Relaxed structures from a DFT study of the etch step (*N)2(*NH)Si(OH) + HF(g) + H2O(g) → (*N)2SiF(OH)···*NH2 + H2O(g) (HF adding across the Si-N back bond (to *NH), with H2O as the proton's relay) on β-Si3N4(0001) with 6.0 NH2 and 6.0 NH per nm²

They can include metastable forms, forms that only their symmetry keeps from distorting, and reference structures, such as a clean host or a free molecule. Many lattices were held, and may come from another functional. Learned potentials proposed many of the starting structures, and made any amorphous part.

A slab (1 F, 47 H, 68 N, 2 O and 45 Si atoms), relaxed in r2SCAN+rVV10 with the first 60 atoms held:
163
Lattice="13.1581 0 0 -6.5791 11.3953 0 0 0 25" pbc="T T F"
H 10.907 0.976 6
H 6.859 1.361 6
H 1.971 1.461 6
H 4.328 4.775 6
H 0.28 5.159 6
H 8.55 5.26 6
H -2.251 8.573 6
H 6.859 8.958 6
H 1.971 9.058 6
H 4.546 1.866 6.36
H -0.657 2.727 6.36
H 9.269 3.005 6.359
H -2.033 5.664 6.36
H 5.922 6.525 6.36
H 2.689 6.803 6.359
H 4.546 9.463 6.36
H -0.657 10.323 6.36
H -3.89 10.602 6.359
N 8.772 0 7.197
Si 10.487 0.212 7.197
Si 7.731 1.379 7.197
Si 1.52 2.207 7.197
N -0.203 2.392 7.197
N 4.609 2.426 7.197
N 8.752 2.779 7.197
N 2.193 3.798 7.197
Si 3.908 4.011 7.197
Si 1.152 5.177 7.197
Si 8.099 6.006 7.197
N -1.97 6.225 7.197
N 6.376 6.191 7.197
N 2.173 6.577 7.197
N -4.386 7.597 7.197
Si -2.672 7.809 7.197
Si 7.731 8.975 7.197
Si 1.52 9.804 7.197
N -0.203 9.989 7.197
N 4.609 10.023 7.197
N -4.406 10.375 7.197
N 4.386 0 8.649
N 10.985 1.02 8.649
N 1.97 1.372 8.649
N 6.783 1.406 8.649
Si 5.059 1.591 8.649
Si -1.152 2.42 8.649
Si 9.251 3.586 8.649
N -2.193 3.799 8.649
N 4.406 4.818 8.649
N 0.203 5.205 8.649
N 8.549 5.171 8.649
Si -1.52 5.389 8.649
Si 5.427 6.218 8.649
Si 2.672 7.384 8.649
N 4.386 7.597 8.649
N -2.173 8.617 8.649
N 1.97 8.969 8.649
N 6.782 9.003 8.649
Si 5.059 9.188 8.649
Si -1.152 10.017 8.649
Si -3.908 11.183 8.649
N 8.78 0.003 10.132
Si 10.5 0.197 10.113
Si 7.74 1.389 10.102
Si 1.511 2.211 10.087
N -0.221 2.399 10.11
N 4.613 2.413 10.094
N 8.764 2.792 10.096
N 2.194 3.795 10.105
Si 3.914 4.001 10.101
Si 1.162 5.187 10.095
Si 8.08 6.006 10.103
N -1.967 6.211 10.091
N 6.357 6.194 10.098
N 2.18 6.59 10.096
N 8.768 7.594 10.128
Si -2.671 7.797 10.099
Si 7.733 8.98 10.103
Si 1.511 9.805 10.104
N -0.215 9.989 10.092
N 4.622 10.01 10.099
N -4.395 10.377 10.087
N 1.941 1.354 11.522
N 6.792 1.419 11.549
Si -1.199 2.414 11.538
N 0.209 5.185 11.534
N -2.179 8.604 11.549
Si -3.898 11.182 11.536
N 11.012 0.99 11.59
Si 5.076 1.59 11.555
Si 9.23 3.608 11.561
N 4.406 4.804 11.552
N 8.526 5.18 11.557
Si -1.502 5.392 11.551
Si 5.412 6.204 11.564
Si 2.66 7.397 11.565
N 1.953 8.973 11.554
N 6.795 9.026 11.561
Si 5.072 9.182 11.566
Si -1.159 9.999 11.552
N -2.188 11.394 11.641
N 10.959 3.801 11.657
N 4.382 7.596 11.655
N 4.561 2.463 12.93
N 8.738 2.726 12.935
N 6.411 6.194 12.949
N -2.018 6.255 12.925
N 2.138 6.533 12.944
N -0.164 9.998 12.936
N 4.573 10.055 12.948
Si 7.711 1.36 13.017
Si 1.65 2.204 12.99
N -0.158 2.423 13.026
Si 3.892 4.037 13.023
Si 1.122 5.164 13.019
Si 8.108 6.007 13.03
Si -2.684 7.818 13.014
Si 7.716 8.958 13.03
Si 1.53 9.794 13.024
N -4.38 10.322 12.95
Si 10.454 0.212 13.065
N 2.186 3.795 13.067
N 8.767 7.6 13.171
N 2.171 11.39 13.151
H 9.478 2.719 13.636
H -0.312 3.342 13.571
H -2.408 5.621 13.624
H 4.189 9.416 13.647
H -3.563 10.153 13.552
H -0.515 10.659 13.629
H -0.505 1.744 13.706
H 4.284 1.849 13.692
H 2.874 6.495 13.653
H 6.046 6.822 13.665
H 2.013 0.317 13.97
O 2.089 1.27 14.238
N 6.722 1.29 14.428
N 0.113 4.894 14.353
N 8.693 5.186 14.427
N -2.261 8.737 14.411
N 6.73 8.91 14.438
N 2.103 8.989 14.431
N 10.819 1.075 14.498
N 4.207 4.895 14.47
H 6.12 2.071 14.647
H 8.356 4.252 14.608
H -0.58 5.58 14.609
H 1.79 8.051 14.633
H -1.279 8.913 14.574
H 6.073 9.661 14.596
H 5.152 5.076 14.772
H 11.685 1.2 15.047
H 10.05 1.067 15.155
H 0.625 4.449 15.195
H 3.597 4.615 15.238
H 7.176 0.938 15.26
H 8.714 5.737 15.275
H -2.725 8.451 15.264
H 7.22 8.675 15.292
H 2.164 9.551 15.269
H 0.636 1.013 15.936
O -0.076 1.654 16.034
H 0.477 2.521 16.139
F 1.376 3.664 16.168

A slab (1 F, 47 H, 68 N, 2 O and 45 Si atoms), relaxed in r2SCAN+rVV10 with the first 60 atoms held:
163
Lattice="13.1581 0 0 -6.5791 11.3953 0 0 0 25" pbc="T T F"
H 10.907 0.976 6
H 6.859 1.361 6
H 1.971 1.461 6
H 4.328 4.775 6
H 0.28 5.159 6
H 8.55 5.26 6
H -2.251 8.573 6
H 6.859 8.958 6
H 1.971 9.058 6
H 4.546 1.866 6.36
H -0.657 2.727 6.36
H 9.269 3.005 6.359
H -2.033 5.664 6.36
H 5.922 6.525 6.36
H 2.689 6.803 6.359
H 4.546 9.463 6.36
H -0.657 10.323 6.36
H -3.89 10.602 6.359
N 8.772 0 7.197
Si 10.487 0.212 7.197
Si 7.731 1.379 7.197
Si 1.52 2.207 7.197
N -0.203 2.392 7.197
N 4.609 2.426 7.197
N 8.752 2.779 7.197
N 2.193 3.798 7.197
Si 3.908 4.011 7.197
Si 1.152 5.177 7.197
Si 8.099 6.006 7.197
N -1.97 6.225 7.197
N 6.376 6.191 7.197
N 2.173 6.577 7.197
N -4.386 7.597 7.197
Si -2.672 7.809 7.197
Si 7.731 8.975 7.197
Si 1.52 9.804 7.197
N -0.203 9.989 7.197
N 4.609 10.023 7.197
N -4.406 10.375 7.197
N 4.386 0 8.649
N 10.985 1.02 8.649
N 1.97 1.372 8.649
N 6.783 1.406 8.649
Si 5.059 1.591 8.649
Si -1.152 2.42 8.649
Si 9.251 3.586 8.649
N -2.193 3.799 8.649
N 4.406 4.818 8.649
N 0.203 5.205 8.649
N 8.549 5.171 8.649
Si -1.52 5.389 8.649
Si 5.427 6.218 8.649
Si 2.672 7.384 8.649
N 4.386 7.597 8.649
N -2.173 8.617 8.649
N 1.97 8.969 8.649
N 6.782 9.003 8.649
Si 5.059 9.188 8.649
Si -1.152 10.017 8.649
Si -3.908 11.183 8.649
N 8.771 0.003 10.127
Si 10.49 0.192 10.098
Si 7.736 1.394 10.105
Si 1.513 2.21 10.092
N -0.213 2.397 10.094
N 4.615 2.409 10.099
N 8.759 2.792 10.096
N 2.196 3.794 10.122
Si 3.917 3.998 10.103
Si 1.16 5.185 10.109
Si 8.085 6.007 10.105
N -1.953 6.221 10.094
N 6.359 6.183 10.095
N 2.179 6.588 10.091
N -4.388 7.599 10.117
Si -2.669 7.8 10.102
Si 7.738 8.986 10.103
Si 1.503 9.807 10.101
N -0.222 9.991 10.096
N 4.621 10.009 10.095
N -4.398 10.392 10.099
Si -1.214 2.422 11.494
Si -1.495 5.394 11.55
Si 2.684 7.41 11.538
N 1.955 8.975 11.548
N 11.001 0.99 11.559
N 1.917 1.369 11.556
N 6.8 1.427 11.566
Si 5.079 1.588 11.564
Si 9.239 3.618 11.552
N -2.195 3.81 11.589
N 4.399 4.795 11.561
N 0.224 5.187 11.573
N 8.534 5.186 11.556
Si 5.421 6.193 11.563
N 4.401 7.593 11.627
N -2.179 8.597 11.559
N 6.804 9.035 11.561
Si 5.085 9.178 11.557
Si -1.167 9.997 11.559
Si -3.913 11.194 11.562
N 4.383 0 11.653
N 4.523 2.453 12.934
N 8.799 2.708 12.923
N -2.012 6.235 12.934
N 6.418 6.189 12.945
N 2.203 6.552 12.916
N -0.161 10.007 12.938
N 4.553 10.022 12.942
Si 10.468 0.193 13.02
Si 7.744 1.372 13.028
Si 1.558 2.236 13.003
N -0.229 2.418 12.996
Si 3.871 4.034 13.031
Si 8.115 6.003 13.049
Si -2.677 7.799 13.025
Si 7.724 8.95 13.032
Si 1.533 9.793 13.02
N -4.406 10.348 12.985
Si 1.155 5.229 13.061
N -4.379 7.598 13.138
N 2.151 3.808 13.153
N 2.187 11.386 13.159
H -0.657 1.601 13.565
H -0.655 3.172 13.599
H 2.93 6.538 13.63
H 6.065 6.841 13.647
H 4.121 9.378 13.607
H -3.595 10.189 13.595
H -0.501 10.675 13.631
H 4.262 1.831 13.694
H 9.386 2.952 13.721
H -2.056 5.599 13.732
H 1.847 0.379 14.103
O 1.892 1.341 14.325
N 11.191 0.963 14.378
N 6.75 1.327 14.436
N 4.269 4.911 14.446
N -2.256 8.71 14.426
N 6.73 8.845 14.427
N 2.101 8.983 14.431
N 8.45 5.201 14.525
H 6.129 2.107 14.607
N 0.371 5.43 14.558
H -0.134 6.307 14.622
H 1.805 8.036 14.619
H -1.282 8.929 14.586
H 6.079 9.587 14.633
H 10.956 1.913 14.687
F -1.906 3.713 14.681
H 7.916 4.35 14.653
H 5.227 5.13 14.671
H 9.406 4.999 14.806
H -0.234 4.712 14.948
H 11.448 0.401 15.178
H 7.238 1.07 15.285
H 3.707 4.712 15.264
H -2.716 8.418 15.279
H 7.187 8.495 15.259
H 2.095 9.544 15.274
H 0.52 2.133 15.893
H -0.808 2.927 15.93
O -0.194 2.409 16.482

A slab (1 F, 47 H, 68 N, 2 O and 45 Si atoms), relaxed in r2SCAN+rVV10 with the first 60 atoms held:
163
Lattice="13.1581 0 0 -6.5791 11.3953 0 0 0 25" pbc="T T F"
H 10.907 0.976 6
H 6.859 1.361 6
H 1.971 1.461 6
H 4.328 4.775 6
H 0.28 5.159 6
H 8.55 5.26 6
H -2.251 8.573 6
H 6.859 8.958 6
H 1.971 9.058 6
H 4.546 1.866 6.36
H -0.657 2.727 6.36
H 9.269 3.005 6.359
H -2.033 5.664 6.36
H 5.922 6.525 6.36
H 2.689 6.803 6.359
H 4.546 9.463 6.36
H -0.657 10.323 6.36
H -3.89 10.602 6.359
N 8.772 0 7.197
Si 10.487 0.212 7.197
Si 7.731 1.379 7.197
Si 1.52 2.207 7.197
N -0.203 2.392 7.197
N 4.609 2.426 7.197
N 8.752 2.779 7.197
N 2.193 3.798 7.197
Si 3.908 4.011 7.197
Si 1.152 5.177 7.197
Si 8.099 6.006 7.197
N -1.97 6.225 7.197
N 6.376 6.191 7.197
N 2.173 6.577 7.197
N -4.386 7.597 7.197
Si -2.672 7.809 7.197
Si 7.731 8.975 7.197
Si 1.52 9.804 7.197
N -0.203 9.989 7.197
N 4.609 10.023 7.197
N -4.406 10.375 7.197
N 4.386 0 8.649
N 10.985 1.02 8.649
N 1.97 1.372 8.649
N 6.783 1.406 8.649
Si 5.059 1.591 8.649
Si -1.152 2.42 8.649
Si 9.251 3.586 8.649
N -2.193 3.799 8.649
N 4.406 4.818 8.649
N 0.203 5.205 8.649
N 8.549 5.171 8.649
Si -1.52 5.389 8.649
Si 5.427 6.218 8.649
Si 2.672 7.384 8.649
N 4.386 7.597 8.649
N -2.173 8.617 8.649
N 1.97 8.969 8.649
N 6.782 9.003 8.649
Si 5.059 9.188 8.649
Si -1.152 10.017 8.649
Si -3.908 11.183 8.649
Si 10.491 0.191 10.098
Si 7.736 1.382 10.099
N -0.219 2.398 10.093
N 4.62 2.413 10.093
N 8.762 2.784 10.094
N 2.195 3.784 10.121
Si 3.91 3.995 10.097
Si 1.168 5.173 10.095
Si 8.085 6.012 10.098
N -1.961 6.213 10.091
N 6.362 6.193 10.092
N 2.179 6.586 10.091
N -4.386 7.601 10.13
Si -2.665 7.799 10.099
Si 7.741 8.996 10.101
Si 1.502 9.801 10.101
N -0.222 9.99 10.094
N 4.623 10.009 10.097
N -4.401 10.398 10.096
N 2.195 11.391 10.125
Si 1.516 2.185 10.156
Si -1.201 2.404 11.495
Si 9.238 3.605 11.544
N 4.405 4.805 11.542
N 0.222 5.186 11.546
N 8.533 5.176 11.55
Si -1.491 5.385 11.542
Si 5.412 6.2 11.55
Si 2.668 7.399 11.55
N 4.377 0.009 11.643
N 10.992 0.987 11.566
N 1.877 1.377 11.647
N 6.797 1.408 11.551
Si 5.076 1.594 11.557
N 10.96 3.8 11.63
N 4.387 7.595 11.641
N -2.166 8.594 11.554
N 1.95 8.97 11.551
N 6.798 9.017 11.559
Si 5.079 9.176 11.556
Si -1.174 10.012 11.552
Si -3.933 11.234 11.557
N 4.605 2.472 12.941
N 8.747 2.718 12.919
N -2.016 6.238 12.919
N 6.417 6.2 12.931
N 2.17 6.534 12.932
N -0.168 10.013 12.934
N 4.574 10.035 12.945
N -4.347 10.26 12.929
Si 10.456 0.19 13.027
Si 7.715 1.357 13.019
N -0.247 2.421 12.994
Si 3.895 4.024 13.004
Si 1.162 5.166 13.014
Si 8.107 5.994 13.015
Si -2.676 7.802 13.007
Si 7.724 8.931 13.019
Si 1.525 9.794 13.017
N 2.195 3.794 13.136
N 8.779 7.573 13.179
N 2.178 11.389 13.153
Si 1.551 2.211 13.344
H -0.439 3.323 13.472
H -3.513 10.054 13.494
H -0.806 1.795 13.648
H 4.162 1.833 13.605
H -2.354 5.6 13.635
H 2.924 6.486 13.621
H 6.064 6.852 13.632
H 4.162 9.396 13.627
H -0.501 10.694 13.618
H 9.276 2.99 13.738
H 2.312 0.201 13.855
O 2.44 1.116 14.207
N 11.083 0.963 14.438
N 6.748 1.303 14.437
N 4.292 4.938 14.417
N 0.125 5.091 14.374
N 8.628 5.148 14.442
N -2.24 8.708 14.409
N 6.736 8.857 14.427
N 2.098 8.983 14.423
H -1.266 8.943 14.543
H 6.034 2 14.588
H 5.266 5.112 14.62
H -0.479 5.863 14.603
H 1.8 8.034 14.598
H 6.084 9.604 14.62
H 8.087 4.328 14.692
H 11.753 0.472 15.038
H 10.501 1.569 14.998
F 0.91 2.629 15.025
H 0.433 4.531 15.158
H 3.789 4.636 15.243
H 8.703 5.756 15.249
H 7.191 0.997 15.291
H -2.687 8.436 15.274
H 7.211 8.562 15.27
H 2.123 9.535 15.27
H 0.541 1.164 15.836
H -5.652 11.096 15.783
O 0.214 0.271 16.089

A slab (1 F, 47 H, 68 N, 2 O and 45 Si atoms), relaxed in r2SCAN+rVV10 with the first 60 atoms held:
163
Lattice="13.1581 0 0 -6.5791 11.3953 0 0 0 25" pbc="T T F"
H 10.907 0.976 6
H 6.859 1.361 6
H 1.971 1.461 6
H 4.328 4.775 6
H 0.28 5.159 6
H 8.55 5.26 6
H -2.251 8.573 6
H 6.859 8.958 6
H 1.971 9.058 6
H 4.546 1.866 6.36
H -0.657 2.727 6.36
H 9.269 3.005 6.359
H -2.033 5.664 6.36
H 5.922 6.525 6.36
H 2.689 6.803 6.359
H 4.546 9.463 6.36
H -0.657 10.323 6.36
H -3.89 10.602 6.359
N 8.772 0 7.197
Si 10.487 0.212 7.197
Si 7.731 1.379 7.197
Si 1.52 2.207 7.197
N -0.203 2.392 7.197
N 4.609 2.426 7.197
N 8.752 2.779 7.197
N 2.193 3.798 7.197
Si 3.908 4.011 7.197
Si 1.152 5.177 7.197
Si 8.099 6.006 7.197
N -1.97 6.225 7.197
N 6.376 6.191 7.197
N 2.173 6.577 7.197
N -4.386 7.597 7.197
Si -2.672 7.809 7.197
Si 7.731 8.975 7.197
Si 1.52 9.804 7.197
N -0.203 9.989 7.197
N 4.609 10.023 7.197
N -4.406 10.375 7.197
N 4.386 0 8.649
N 10.985 1.02 8.649
N 1.97 1.372 8.649
N 6.783 1.406 8.649
Si 5.059 1.591 8.649
Si -1.152 2.42 8.649
Si 9.251 3.586 8.649
N -2.193 3.799 8.649
N 4.406 4.818 8.649
N 0.203 5.205 8.649
N 8.549 5.171 8.649
Si -1.52 5.389 8.649
Si 5.427 6.218 8.649
Si 2.672 7.384 8.649
N 4.386 7.597 8.649
N -2.173 8.617 8.649
N 1.97 8.969 8.649
N 6.782 9.003 8.649
Si 5.059 9.188 8.649
Si -1.152 10.017 8.649
Si -3.908 11.183 8.649
N 8.773 0 10.13
Si 10.494 0.199 10.102
Si 7.739 1.39 10.102
Si 1.505 2.212 10.09
N -0.219 2.394 10.092
N 4.616 2.412 10.096
N 8.758 2.794 10.095
N 2.192 3.8 10.129
Si 3.915 4 10.105
Si 1.158 5.192 10.104
Si 8.084 6.007 10.101
N -1.961 6.213 10.095
N 6.36 6.191 10.095
N 2.18 6.592 10.096
N -4.386 7.598 10.131
Si -2.665 7.798 10.101
Si 7.738 8.987 10.103
Si 1.508 9.804 10.103
N -0.217 9.988 10.093
N 4.62 10.011 10.094
N -4.392 10.385 10.096
N 1.951 1.372 11.534
Si -1.168 2.409 11.55
Si -3.903 11.199 11.549
N 10.992 1.002 11.555
N 6.797 1.419 11.556
Si 5.079 1.588 11.557
Si 9.242 3.606 11.557
N 10.963 3.799 11.646
N 4.414 4.796 11.56
N 0.213 5.22 11.563
N 8.534 5.182 11.556
Si -1.507 5.386 11.556
Si 5.415 6.203 11.559
Si 2.673 7.402 11.557
N 4.391 7.599 11.644
N -2.167 8.601 11.556
N 1.954 8.973 11.556
N 6.801 9.035 11.561
Si 5.077 9.187 11.558
Si -1.156 10.004 11.556
N -2.188 11.394 11.647
N -0.152 2.431 12.925
N 4.56 2.452 12.936
N 8.75 2.731 12.938
N -2.022 6.242 12.944
N 6.425 6.224 12.935
N 2.19 6.521 12.938
N -0.151 10.018 12.937
N 4.564 10.054 12.937
Si 10.479 0.232 13.023
Si 7.724 1.366 13.021
Si 1.542 2.228 12.975
Si 3.906 4.03 13.039
Si 1.154 5.166 13.02
Si 8.116 6.02 13.017
Si -2.675 7.821 13.018
Si 7.722 8.972 13.028
Si 1.544 9.807 13.022
N -4.393 10.353 12.973
N 8.773 0.004 13.18
N 2.197 3.796 13.167
N -4.382 7.613 13.174
H 9.508 2.686 13.621
H -0.513 3.091 13.611
H -2.487 5.614 13.606
H 2.957 6.461 13.612
H 6.071 6.879 13.632
H 4.146 9.421 13.622
H -3.578 10.192 13.577
H -0.492 10.698 13.618
H 4.246 1.827 13.672
H 1.892 0.382 14.088
O 1.987 1.343 14.302
N 10.916 1.14 14.424
N 6.725 1.296 14.43
N 4.319 4.92 14.439
N 8.692 5.193 14.42
N -2.243 8.743 14.412
N 6.722 8.901 14.429
N 2.113 8.979 14.422
N 0.188 5.141 14.471
H -0.57 5.818 14.451
H 11.895 1.32 14.598
H 6.108 2.076 14.611
H 8.379 4.241 14.556
H 5.284 5.139 14.632
H 1.831 8.019 14.563
H -1.264 8.952 14.553
H 6.048 9.643 14.561
H 10.447 0.859 15.276
H 7.214 1.021 15.272
H 3.773 4.744 15.277
H 0.791 5.346 15.269
H 8.631 5.724 15.278
H -2.687 8.447 15.271
H 7.214 8.696 15.289
H 2.089 9.506 15.284
H 1.167 2.191 15.647
H 0.233 3.432 15.592
O 0.705 2.845 16.218
H 1.737 3.849 16.584
F 2.338 4.628 16.689

A slab (1 F, 47 H, 68 N, 2 O and 45 Si atoms), relaxed in r2SCAN+rVV10 with the first 60 atoms held:
163
Lattice="13.1581 0 0 -6.5791 11.3953 0 0 0 25" pbc="T T F"
H 10.907 0.976 6
H 6.859 1.361 6
H 1.971 1.461 6
H 4.328 4.775 6
H 0.28 5.159 6
H 8.55 5.26 6
H -2.251 8.573 6
H 6.859 8.958 6
H 1.971 9.058 6
H 4.546 1.866 6.36
H -0.657 2.727 6.36
H 9.269 3.005 6.359
H -2.033 5.664 6.36
H 5.922 6.525 6.36
H 2.689 6.803 6.359
H 4.546 9.463 6.36
H -0.657 10.323 6.36
H -3.89 10.602 6.359
N 8.772 0 7.197
Si 10.487 0.212 7.197
Si 7.731 1.379 7.197
Si 1.52 2.207 7.197
N -0.203 2.392 7.197
N 4.609 2.426 7.197
N 8.752 2.779 7.197
N 2.193 3.798 7.197
Si 3.908 4.011 7.197
Si 1.152 5.177 7.197
Si 8.099 6.006 7.197
N -1.97 6.225 7.197
N 6.376 6.191 7.197
N 2.173 6.577 7.197
N -4.386 7.597 7.197
Si -2.672 7.809 7.197
Si 7.731 8.975 7.197
Si 1.52 9.804 7.197
N -0.203 9.989 7.197
N 4.609 10.023 7.197
N -4.406 10.375 7.197
N 4.386 0 8.649
N 10.985 1.02 8.649
N 1.97 1.372 8.649
N 6.783 1.406 8.649
Si 5.059 1.591 8.649
Si -1.152 2.42 8.649
Si 9.251 3.586 8.649
N -2.193 3.799 8.649
N 4.406 4.818 8.649
N 0.203 5.205 8.649
N 8.549 5.171 8.649
Si -1.52 5.389 8.649
Si 5.427 6.218 8.649
Si 2.672 7.384 8.649
N 4.386 7.597 8.649
N -2.173 8.617 8.649
N 1.97 8.969 8.649
N 6.782 9.003 8.649
Si 5.059 9.188 8.649
Si -1.152 10.017 8.649
Si -3.908 11.183 8.649
Si 10.489 0.199 10.101
Si 7.737 1.39 10.103
Si 1.509 2.213 10.088
N -0.218 2.395 10.097
N 4.618 2.412 10.095
N 8.758 2.794 10.095
N 2.195 3.8 10.118
Si 3.916 4 10.103
Si 1.16 5.189 10.1
Si 8.083 6.008 10.1
N -1.96 6.213 10.094
N 6.359 6.194 10.094
N 2.179 6.593 10.099
N -4.387 7.598 10.13
Si -2.666 7.798 10.101
Si 7.737 8.987 10.103
Si 1.507 9.801 10.104
N -0.217 9.987 10.093
N 4.618 10.011 10.095
N -4.393 10.384 10.095
N 2.191 11.393 10.13
N 1.964 1.375 11.527
Si -1.174 2.41 11.549
Si -3.904 11.199 11.548
N 10.974 1.009 11.555
N 6.795 1.421 11.558
Si 5.076 1.588 11.557
Si 9.241 3.609 11.554
N 10.96 3.801 11.65
N 4.412 4.799 11.557
N 0.216 5.206 11.551
N 8.533 5.183 11.554
Si -1.502 5.387 11.556
Si 5.414 6.205 11.557
Si 2.662 7.396 11.569
N -2.17 8.605 11.554
N 1.951 8.973 11.563
N 6.798 9.034 11.56
Si 5.074 9.184 11.558
Si -1.157 10.004 11.555
N -2.188 11.392 11.646
N 4.383 7.597 11.652
N -0.151 2.393 12.917
N 4.557 2.449 12.935
N 8.744 2.735 12.937
N 6.431 6.238 12.928
N -2.016 6.255 12.933
N -0.155 10.019 12.939
N 4.565 10.056 12.937
Si 10.47 0.226 13.017
Si 7.716 1.372 13.027
Si 1.541 2.215 12.973
Si 3.902 4.027 13.031
Si 1.149 5.149 13.017
Si 8.122 6.024 13.014
N 2.164 6.521 12.959
Si -2.673 7.826 13.017
Si 7.721 8.974 13.028
Si 1.54 9.81 13.026
N -4.4 10.359 12.973
N 2.194 3.782 13.134
N 8.767 0.012 13.183
N -4.38 7.617 13.174
H 9.473 2.752 13.647
H -2.424 5.636 13.634
H 2.936 6.437 13.628
H 6.086 6.91 13.615
H 4.142 9.425 13.621
H -3.587 10.202 13.581
H -0.499 10.7 13.619
H 4.25 1.826 13.677
H -0.66 2.567 13.774
H 1.884 0.4 14.136
O 1.975 1.364 14.318
N 6.722 1.312 14.436
N 4.335 4.94 14.413
N 8.681 5.194 14.426
N -2.247 8.747 14.413
N 6.719 8.889 14.425
N 2.119 8.992 14.426
N 10.946 1.091 14.451
N 0.258 5.194 14.513
H 5.313 5.191 14.478
H 6.099 2.086 14.623
H 8.309 4.266 14.577
H -0.535 4.562 14.556
H 1.876 8.023 14.571
H -1.272 8.966 14.563
H 6.032 9.614 14.57
H -0.125 6.116 14.7
H 11.901 0.959 14.765
H 10.324 0.922 15.232
H 7.185 1.016 15.285
H 4.017 4.573 15.31
H 8.604 5.744 15.273
H -2.704 8.467 15.271
H 7.191 8.644 15.285
H 2.106 9.519 15.289
H 1.619 2.539 15.725
H 1.17 4.032 15.775
O 1.465 3.281 16.341
H 2.844 3.554 16.841
F 3.79 3.719 17.051

A slab (1 F, 47 H, 68 N, 2 O and 45 Si atoms), relaxed in r2SCAN+rVV10 with the first 60 atoms held:
163
Lattice="13.1581 0 0 -6.5791 11.3953 0 0 0 25" pbc="T T F"
H 10.907 0.976 6
H 6.859 1.361 6
H 1.971 1.461 6
H 4.328 4.775 6
H 0.28 5.159 6
H 8.55 5.26 6
H -2.251 8.573 6
H 6.859 8.958 6
H 1.971 9.058 6
H 4.546 1.866 6.36
H -0.657 2.727 6.36
H 9.269 3.005 6.359
H -2.033 5.664 6.36
H 5.922 6.525 6.36
H 2.689 6.803 6.359
H 4.546 9.463 6.36
H -0.657 10.323 6.36
H -3.89 10.602 6.359
N 8.772 0 7.197
Si 10.487 0.212 7.197
Si 7.731 1.379 7.197
Si 1.52 2.207 7.197
N -0.203 2.392 7.197
N 4.609 2.426 7.197
N 8.752 2.779 7.197
N 2.193 3.798 7.197
Si 3.908 4.011 7.197
Si 1.152 5.177 7.197
Si 8.099 6.006 7.197
N -1.97 6.225 7.197
N 6.376 6.191 7.197
N 2.173 6.577 7.197
N -4.386 7.597 7.197
Si -2.672 7.809 7.197
Si 7.731 8.975 7.197
Si 1.52 9.804 7.197
N -0.203 9.989 7.197
N 4.609 10.023 7.197
N -4.406 10.375 7.197
N 4.386 0 8.649
N 10.985 1.02 8.649
N 1.97 1.372 8.649
N 6.783 1.406 8.649
Si 5.059 1.591 8.649
Si -1.152 2.42 8.649
Si 9.251 3.586 8.649
N -2.193 3.799 8.649
N 4.406 4.818 8.649
N 0.203 5.205 8.649
N 8.549 5.171 8.649
Si -1.52 5.389 8.649
Si 5.427 6.218 8.649
Si 2.672 7.384 8.649
N 4.386 7.597 8.649
N -2.173 8.617 8.649
N 1.97 8.969 8.649
N 6.782 9.003 8.649
Si 5.059 9.188 8.649
Si -1.152 10.017 8.649
Si -3.908 11.183 8.649
N 8.773 0 10.131
Si 10.494 0.199 10.102
Si 7.739 1.39 10.102
Si 1.505 2.212 10.089
N -0.22 2.394 10.092
N 4.616 2.412 10.096
N 8.758 2.794 10.095
N 2.192 3.8 10.129
Si 3.915 4 10.105
Si 1.158 5.192 10.104
Si 8.084 6.007 10.101
N -1.96 6.213 10.095
N 6.36 6.19 10.095
N 2.181 6.592 10.095
N -4.386 7.597 10.131
Si -2.666 7.798 10.101
Si 7.738 8.987 10.103
Si 1.508 9.804 10.103
N -0.217 9.988 10.093
N 4.62 10.011 10.094
N -4.392 10.384 10.096
N 1.951 1.372 11.534
Si -1.168 2.409 11.55
Si -3.904 11.199 11.549
N 10.991 1.002 11.555
N 6.796 1.419 11.556
Si 5.078 1.588 11.557
Si 9.242 3.606 11.557
N 10.963 3.799 11.647
N 4.413 4.796 11.56
N 0.214 5.22 11.563
N 8.534 5.182 11.556
Si -1.506 5.386 11.556
Si 5.416 6.203 11.559
Si 2.673 7.402 11.557
N 4.391 7.599 11.644
N -2.167 8.601 11.556
N 1.954 8.973 11.556
N 6.801 9.035 11.561
Si 5.077 9.188 11.558
Si -1.156 10.004 11.555
N -2.189 11.394 11.648
N -0.152 2.43 12.926
N 4.559 2.452 12.936
N 8.75 2.731 12.938
N -2.022 6.243 12.944
N 6.425 6.224 12.935
N 2.19 6.521 12.938
N -0.152 10.018 12.937
N 4.563 10.053 12.938
Si 10.478 0.231 13.023
Si 7.724 1.366 13.021
Si 1.542 2.228 12.975
Si 3.906 4.03 13.038
Si 1.154 5.166 13.021
Si 8.116 6.02 13.017
Si -2.676 7.821 13.018
Si 7.722 8.971 13.029
Si 1.543 9.807 13.022
N -4.394 10.353 12.974
N 8.773 0.004 13.18
N 2.196 3.796 13.168
N -4.382 7.613 13.175
H 9.509 2.685 13.621
H -0.511 3.093 13.61
H -2.482 5.614 13.607
H 2.957 6.46 13.611
H 6.071 6.88 13.632
H 4.142 9.421 13.621
H -3.578 10.192 13.577
H -0.492 10.699 13.618
H 4.243 1.826 13.671
H 1.893 0.38 14.084
O 1.988 1.341 14.3
N 10.916 1.14 14.423
N 6.725 1.298 14.43
N 4.319 4.922 14.437
N 8.69 5.192 14.42
N -2.244 8.742 14.412
N 6.721 8.9 14.428
N 2.111 8.978 14.422
N 0.187 5.139 14.47
H -0.564 5.824 14.457
H 11.896 1.317 14.597
H 6.106 2.077 14.607
H 8.376 4.24 14.555
H 5.285 5.14 14.629
H 1.831 8.017 14.561
H -1.265 8.953 14.553
H 6.043 9.638 14.558
H 10.447 0.858 15.275
H 7.215 1.028 15.273
H 3.777 4.739 15.277
H 0.791 5.326 15.272
H 8.625 5.724 15.278
H -2.69 8.449 15.271
H 7.213 8.699 15.29
H 2.084 9.504 15.284
H 1.18 2.173 15.646
H 0.228 3.399 15.609
O 0.718 2.82 16.226
H 1.746 3.833 16.588
F 2.342 4.614 16.694
